Relaxed structures: R-3m MgAl2Se4(0001) on Fd-3m Si(111)

7 cells of MgAl2Se4(0001) on 7 of Si(111), with [5-1-40] along [2-31]; the film is strained by −0.9% and −0.9% in the plane and +0.9% along its normal. The learned potential PET-MAD placed the film on the substrate, for up to three pairs of terminations. DFT then relaxed up to 6 Å on each side of the interface, with the rest of the substrate held and the rest of the film rigid, and the same atoms of each slab alone.

The interface (28 Al, 7 H, 14 Mg, 56 Se and 112 Si atoms), relaxed in r2SCAN+rVV10:
217
Lattice="-1.9202 9.9774 0 -7.6806 -6.6516 0 0 0 64" pbc="T T F"
H -5.749 -3.32 7.07
H -7.669 0.006 7.07
H -3.829 0.006 7.07
H -9.589 3.332 7.07
H -5.749 3.332 7.07
H -1.909 3.332 7.07
H -3.829 6.657 7.07
Si -5.752 -3.322 8.564
Si -7.672 0.004 8.564
Si -3.832 0.004 8.564
Si -9.592 3.33 8.564
Si -5.752 3.33 8.564
Si -1.911 3.33 8.564
Si -3.832 6.655 8.564
Si -7.673 -2.215 9.32
Si -3.833 -2.215 9.32
Si -5.753 1.111 9.32
Si -1.913 1.111 9.32
Si -7.673 4.437 9.32
Si -3.833 4.437 9.32
Si -1.912 7.763 9.32
Si -7.671 -2.214 11.669
Si -3.831 -2.214 11.669
Si -5.751 1.112 11.669
Si -1.911 1.112 11.669
Si -7.671 4.438 11.669
Si -3.831 4.438 11.669
Si -1.911 7.764 11.669
Si -7.671 -4.431 12.448
Si -5.751 -1.106 12.448
Si -1.911 -1.106 12.448
Si -7.671 2.22 12.448
Si -3.831 2.22 12.448
Si -5.751 5.546 12.448
Si -1.91 5.546 12.448
Si -7.681 -4.434 14.795
Si -5.76 -1.109 14.795
Si -1.92 -1.109 14.795
Si -7.681 2.217 14.795
Si -3.84 2.217 14.795
Si -5.76 5.543 14.795
Si -1.92 5.543 14.795
Si -5.76 -3.326 15.579
Si -7.681 0 15.579
Si -3.84 0 15.579
Si 0 0 15.579
Si -5.76 3.326 15.579
Si -1.92 3.326 15.579
Si -3.84 6.652 15.579
Si -5.76 -3.326 17.931
Si -7.681 0 17.931
Si -3.84 0 17.931
Si 0 0 17.931
Si -5.76 3.326 17.931
Si -1.92 3.326 17.931
Si -3.84 6.652 17.931
Si -7.681 -2.217 18.715
Si -3.84 -2.217 18.715
Si -5.76 1.109 18.715
Si -1.92 1.109 18.715
Si -7.681 4.434 18.715
Si -3.84 4.434 18.715
Si -1.92 7.76 18.715
Si -7.681 -2.217 21.066
Si -3.84 -2.217 21.066
Si -5.76 1.109 21.066
Si -1.92 1.109 21.066
Si -7.681 4.434 21.066
Si -3.84 4.434 21.066
Si -1.92 7.76 21.066
Si -7.681 -4.434 21.85
Si -5.76 -1.109 21.85
Si -1.92 -1.109 21.85
Si -7.681 2.217 21.85
Si -3.84 2.217 21.85
Si -5.76 5.543 21.85
Si -1.92 5.543 21.85
Si -7.681 -4.434 24.202
Si -5.76 -1.109 24.202
Si -1.92 -1.109 24.202
Si -7.681 2.217 24.202
Si -3.84 2.217 24.202
Si -5.76 5.543 24.202
Si -1.92 5.543 24.202
Si -5.76 -3.326 24.986
Si -7.681 0 24.986
Si -3.84 0 24.986
Si 0 0 24.986
Si -5.76 3.326 24.986
Si -1.92 3.326 24.986
Si -3.84 6.652 24.986
Si -5.761 -3.325 27.348
Si -7.683 -0.01 27.349
Si -5.755 3.318 27.344
Si -1.93 9.967 27.346
Si -3.84 -0.008 27.356
Si -1.924 3.322 27.351
Si -3.839 6.654 27.35
Si -7.683 -2.232 28.136
Si -3.84 -2.23 28.145
Si -5.765 1.102 28.126
Si -1.92 1.109 28.14
Si -7.683 4.424 28.098
Si -3.845 4.437 28.131
Si -1.912 7.754 28.139
Si -7.692 -2.12 30.502
Si -3.815 -2.117 30.521
Si -5.737 1.073 30.5
Si -1.958 1.076 30.517
Si -3.763 4.45 30.504
Si -7.688 4.457 30.485
Si -1.997 7.733 30.504
Si -5.725 5.59 30.939
Si -7.716 -4.379 30.969
Si -7.703 2.197 30.951
Si -3.856 2.236 31.18
Si -5.758 -1.108 31.302
Si -1.904 -1.087 31.374
Si -1.911 5.566 31.361
Se -3.838 -0.161 34.241
Se -0.267 1.248 34.249
Se -6.296 6.009 34.249
Se -7.413 -1.608 34.288
Se -6.852 2.197 34.251
Se -3.274 3.636 34.274
Se -2.724 7.417 34.291
Al -6.581 -3.655 35.337
Al -2.999 -2.206 35.327
Al -6.018 0.128 35.335
Al -2.472 1.565 35.333
Al -9.05 2.512 35.339
Al -5.468 3.942 35.328
Al -1.909 5.368 35.376
Se -6.576 -3.662 37.622
Se -3.017 -2.231 37.615
Se -6.032 0.148 37.622
Se -2.459 1.571 37.619
Se -9.041 2.523 37.623
Se -5.484 3.949 37.613
Se -1.916 5.37 37.659
Mg -7.401 -1.597 39.073
Mg -3.835 -0.172 39.073
Mg -0.269 1.254 39.073
Mg -6.852 2.204 39.073
Mg -3.286 3.629 39.073
Mg -6.304 6.005 39.073
Mg -2.738 7.43 39.073
Se -5.206 -1.915 40.518
Se -1.64 -0.49 40.518
Se -8.223 0.461 40.518
Se -4.657 1.886 40.518
Se -1.091 3.311 40.518
Se -7.675 4.262 40.518
Se -4.109 5.687 40.518
Al -5.205 -1.912 42.803
Al -1.639 -0.487 42.803
Al -8.223 0.463 42.803
Al -4.657 1.888 42.803
Al -1.09 3.314 42.803
Al -7.674 4.264 42.803
Al -4.108 5.689 42.803
Se -7.401 -1.595 43.873
Se -3.835 -0.17 43.873
Se -0.268 1.255 43.873
Se -6.852 2.205 43.873
Se -3.286 3.631 43.873
Se -6.303 6.006 43.873
Se -2.737 7.432 43.873
Se -5.206 -1.913 47.239
Se -1.64 -0.488 47.239
Se -8.223 0.463 47.239
Se -4.657 1.888 47.239
Se -1.091 3.313 47.239
Se -7.675 4.263 47.239
Se -4.109 5.689 47.239
Al -7.4 -1.596 48.309
Al -3.834 -0.171 48.309
Al -0.268 1.254 48.309
Al -6.851 2.205 48.309
Al -3.285 3.63 48.309
Al -6.303 6.006 48.309
Al -2.737 7.431 48.309
Se -7.401 -1.596 50.594
Se -3.835 -0.171 50.594
Se -0.269 1.254 50.594
Se -6.852 2.204 50.594
Se -3.286 3.63 50.594
Se -6.304 6.005 50.594
Se -2.738 7.431 50.594
Mg -5.206 -1.914 52.038
Mg -1.64 -0.488 52.038
Mg -8.224 0.462 52.038
Mg -4.658 1.887 52.038
Mg -1.092 3.313 52.038
Mg -7.675 4.263 52.038
Mg -4.109 5.688 52.038
Se -6.577 -3.657 53.484
Se -3.01 -2.231 53.484
Se -6.028 0.144 53.484
Se -2.462 1.57 53.484
Se -9.045 2.52 53.484
Se -5.479 3.945 53.484
Se -1.913 5.37 53.484
Al -6.563 -3.657 55.766
Al -2.997 -2.232 55.766
Al -6.014 0.144 55.766
Al -2.449 1.569 55.766
Al -9.032 2.519 55.766
Al -5.466 3.945 55.766
Al -1.9 5.37 55.766
Se -5.192 -1.914 56.839
Se -1.626 -0.489 56.839
Se -8.21 0.461 56.839
Se -4.644 1.887 56.839
Se -1.078 3.312 56.839
Se -7.661 4.262 56.839
Se -4.095 5.688 56.839

The strained slab of R-3m MgAl2Se4(0001) alone (28 Al, 14 Mg and 56 Se atoms), relaxed in r2SCAN+rVV10:
98
Lattice="-1.9202 9.9774 0 -7.6806 -6.6516 0 0 0 35.84" pbc="T T F"
Se -7.39 -1.604 6.638
Se -3.824 -0.179 6.638
Se -0.258 1.246 6.638
Se -6.841 2.197 6.638
Se -3.275 3.622 6.638
Se -6.293 5.997 6.638
Se -2.727 7.423 6.638
Al -6.568 -3.664 7.711
Al -3.002 -2.238 7.711
Al -6.019 0.137 7.711
Al -2.453 1.563 7.711
Al -9.037 2.513 7.711
Al -5.471 3.938 7.711
Al -1.905 5.364 7.711
Se -6.574 -3.653 9.992
Se -3.008 -2.228 9.992
Se -6.025 0.148 9.992
Se -2.459 1.573 9.992
Se -9.043 2.523 9.992
Se -5.476 3.948 9.992
Se -1.91 5.374 9.992
Mg -7.396 -1.593 11.436
Mg -3.83 -0.168 11.436
Mg -0.264 1.258 11.436
Mg -6.848 2.208 11.436
Mg -3.282 3.633 11.436
Mg -6.299 6.009 11.436
Mg -2.733 7.434 11.436
Se -5.202 -1.911 12.881
Se -1.635 -0.486 12.881
Se -8.219 0.465 12.881
Se -4.653 1.89 12.881
Se -1.087 3.315 12.881
Se -7.67 4.266 12.881
Se -4.104 5.691 12.881
Al -5.201 -1.909 15.165
Al -1.635 -0.483 15.165
Al -8.218 0.467 15.165
Al -4.652 1.892 15.165
Al -1.086 3.318 15.165
Al -7.669 4.268 15.165
Al -4.103 5.693 15.165
Se -7.396 -1.592 16.236
Se -3.83 -0.166 16.236
Se -0.264 1.259 16.236
Se -6.847 2.209 16.236
Se -3.281 3.635 16.236
Se -6.299 6.01 16.236
Se -2.733 7.436 16.236
Se -5.201 -1.909 19.602
Se -1.635 -0.484 19.602
Se -8.219 0.466 19.602
Se -4.653 1.892 19.602
Se -1.087 3.317 19.602
Se -7.67 4.267 19.602
Se -4.104 5.693 19.602
Al -7.396 -1.592 20.672
Al -3.83 -0.167 20.672
Al -0.264 1.258 20.672
Al -6.847 2.208 20.672
Al -3.281 3.634 20.672
Al -6.298 6.009 20.672
Al -2.732 7.435 20.672
Se -7.396 -1.593 22.957
Se -3.83 -0.167 22.957
Se -0.264 1.258 22.957
Se -6.848 2.208 22.957
Se -3.282 3.634 22.957
Se -6.299 6.009 22.957
Se -2.733 7.434 22.957
Mg -5.202 -1.91 24.401
Mg -1.636 -0.484 24.401
Mg -8.219 0.466 24.401
Mg -4.653 1.891 24.401
Mg -1.087 3.316 24.401
Mg -7.671 4.267 24.401
Mg -4.105 5.692 24.401
Se -6.572 -3.653 25.846
Se -3.006 -2.228 25.846
Se -6.023 0.148 25.846
Se -2.457 1.573 25.846
Se -9.041 2.524 25.846
Se -5.475 3.949 25.846
Se -1.909 5.374 25.846
Al -6.559 -3.653 28.128
Al -2.993 -2.228 28.128
Al -6.01 0.148 28.128
Al -2.444 1.573 28.128
Al -9.027 2.523 28.128
Al -5.461 3.948 28.128
Al -1.895 5.374 28.128
Se -5.188 -1.91 29.202
Se -1.622 -0.485 29.202
Se -8.205 0.465 29.202
Se -4.639 1.89 29.202
Se -1.073 3.316 29.202
Se -7.657 4.266 29.202
Se -4.09 5.691 29.202
